Relaxed surfaces of TcIn30MgSe40S8 (P1)

Miller indices refer to the conventional cell with roughly a = 10.3 Å, b = 15.6 Å, c = 15.8 Å, alpha = 90.0°, beta = 103.5°, gamma = 55.2°. A slab's termination, or an adsorbate's site, needn't be the most stable one. Unless it was free, the lattice is the bulk crystal's, which may come from another functional.

A (001) slab (30 In, 1 Mg, 8 S, 40 Se and 1 Tc atoms, net moment 2.3 μB), relaxed in r2SCAN+rVV10 with the first 36 atoms held:
80
Lattice="10.2717 0 0 -1.3564 12.8318 0 0 0 29.6496" pbc="T T F"
In 3.435 2.367 11.824
In 5.726 5.595 11.797
In 7.881 8.741 11.786
Se 5.77 0.681 11.919
Se 8.037 3.946 11.862
Se 0.032 7.181 11.898
In -0.041 11.911 11.857
Se 2.204 10.358 11.993
Mg 4.306 8.896 12.714
In -0.214 2.52 12.929
In 1.899 5.649 12.97
In 6.524 12.3 12.959
Se 6.367 7.474 13.511
Se 8.52 10.74 13.549
Se 1.844 1.096 13.62
Se 4.057 4.306 13.553
Se 8.094 1.564 14.629
Se 0.008 4.71 14.629
Se 2.964 7.453 14.79
Se 5.191 10.661 14.774
Se 4.718 1.453 15.935
Se 9.198 7.928 15.925
Se 1.134 11.113 15.87
Se 6.915 4.704 15.965
In 3.234 9.649 16.255
In 1.071 6.489 16.444
In 5.444 12.758 16.427
In 9.04 3.242 16.607
Se 0.811 1.821 17.508
Se 2.993 4.985 17.565
Se 5.218 8.275 17.564
Se 7.514 11.502 17.556
In 3.137 0.201 17.672
In 5.357 3.415 17.711
In 7.551 6.658 17.675
In -0.441 9.835 17.666
Se 2.549 3.122 6.923
Se 4.768 6.84 7.166
Se 6.651 9.555 7.454
Se 8.918 3.294 8.244
Se 6.642 0.219 8.269
In 3.146 5.208 8.271
Se 0.861 6.603 8.29
Se 3.109 9.805 8.318
In 1.035 2.431 8.812
Tc 5.175 8.428 8.932
In 7.147 11.474 9.236
Se 2.57 0.516 9.915
Se 4.904 3.776 9.949
In 9.464 5.36 9.945
Se 7.167 6.952 9.88
Se -0.883 10.178 9.892
In 7.231 2.138 10.022
In 3.573 11.767 10.028
In 1.564 8.485 10.066
S 3.786 7.255 10.791
S 5.706 10.138 10.894
S 9.273 0.576 11.035
S 1.267 3.793 11.067
S 3.902 11.503 18.43
S 1.681 8.291 18.497
S 7.541 1.969 18.632
S 9.627 5.035 18.729
In 5.982 10.13 19.388
In 9.654 0.448 19.455
In 1.653 3.602 19.456
In 3.92 6.798 19.476
Se 6.169 5.333 19.643
Se 3.943 1.935 19.659
Se 8.415 8.461 19.727
Se 0.362 11.609 19.69
In 0.229 6.968 20.143
In 2.51 10.179 20.073
In 8.235 3.644 20.559
In 6.206 1.049 20.751
Se 0.189 2.311 21.238
Se 6.582 11.977 21.221
Se 2.146 5.69 21.281
Se 4.351 8.86 21.272
Se 6.735 2.844 22.481

A (001) slab (30 In, 1 Mg, 8 S, 40 Se and 1 Tc atoms, net moment 0.6 μB), relaxed in r2SCAN+rVV10 with the first 28 atoms held:
80
Lattice="10.2717 0 0 -1.3564 12.8318 0 0 0 28.4451" pbc="T T F"
In 3.435 2.367 11.824
In 5.726 5.595 11.797
In 7.881 8.741 11.786
Se 5.77 0.681 11.919
Se 8.037 3.946 11.862
Se 0.032 7.181 11.898
In -0.041 11.911 11.857
Se 2.204 10.358 11.993
Mg 4.306 8.896 12.714
In -0.214 2.52 12.929
In 1.899 5.649 12.97
In 6.524 12.3 12.959
Se 6.367 7.474 13.511
Se 8.52 10.74 13.549
Se 1.844 1.096 13.62
Se 4.057 4.306 13.553
Se 8.094 1.564 14.629
Se 0.008 4.71 14.629
Se 2.964 7.453 14.79
Se 5.191 10.661 14.774
Se 4.718 1.453 15.935
Se 9.198 7.928 15.925
Se 1.134 11.113 15.87
Se 6.915 4.704 15.965
In 3.234 9.649 16.255
In 1.071 6.489 16.444
In 5.444 12.758 16.427
In 9.04 3.242 16.607
Se 2.632 3.136 6.868
Se -1.221 12.462 7.11
Se 4.91 6.595 7.519
Se 6.731 9.414 7.622
In 0.829 1.86 8.102
Se 6.491 0.212 8.282
Se 8.911 3.344 8.256
Se 0.883 6.601 8.281
Se 3.1 9.776 8.325
In 2.995 5.043 8.524
In 7.342 11.718 8.912
Tc 5.085 8.467 9.014
Se 7.163 6.889 9.874
Se -0.909 10.066 9.936
Se 2.588 0.564 9.954
In 7.275 2.099 10.002
Se 4.922 3.743 9.972
In 9.606 5.246 9.993
In 3.522 11.81 10.047
In 1.479 8.515 10.079
S 3.739 7.245 10.834
S 5.71 10.103 10.844
S 9.269 0.557 11.044
S 1.3 3.868 11.141
In 3.136 0.188 17.649
In 7.514 6.703 17.608
Se 5.255 8.184 17.63
Se 0.845 1.787 17.672
In 5.324 3.42 17.671
Se 3.074 4.955 17.701
In -0.455 9.868 17.652
Se 7.558 11.435 17.674
S 1.713 8.229 18.428
S 4.033 11.561 18.395
S 7.554 1.911 18.529
S -0.493 5.101 18.602
In 1.602 3.629 19.537
In 3.801 6.899 19.526
In 5.963 10.044 19.469
In 9.809 0.287 19.581
Se 8.353 8.392 19.684
Se 0.486 11.644 19.681
Se 4.013 2.002 19.776
Se 6.209 5.194 19.775
In 6.059 0.476 20.078
In 8.273 3.735 20.161
In 0.26 7.078 20.246
In 1.731 9.507 21.133
Se -0.131 2.413 21.343
Se 2.129 5.596 21.331
Se 4.402 8.838 21.282
Se 6.566 12.06 21.324
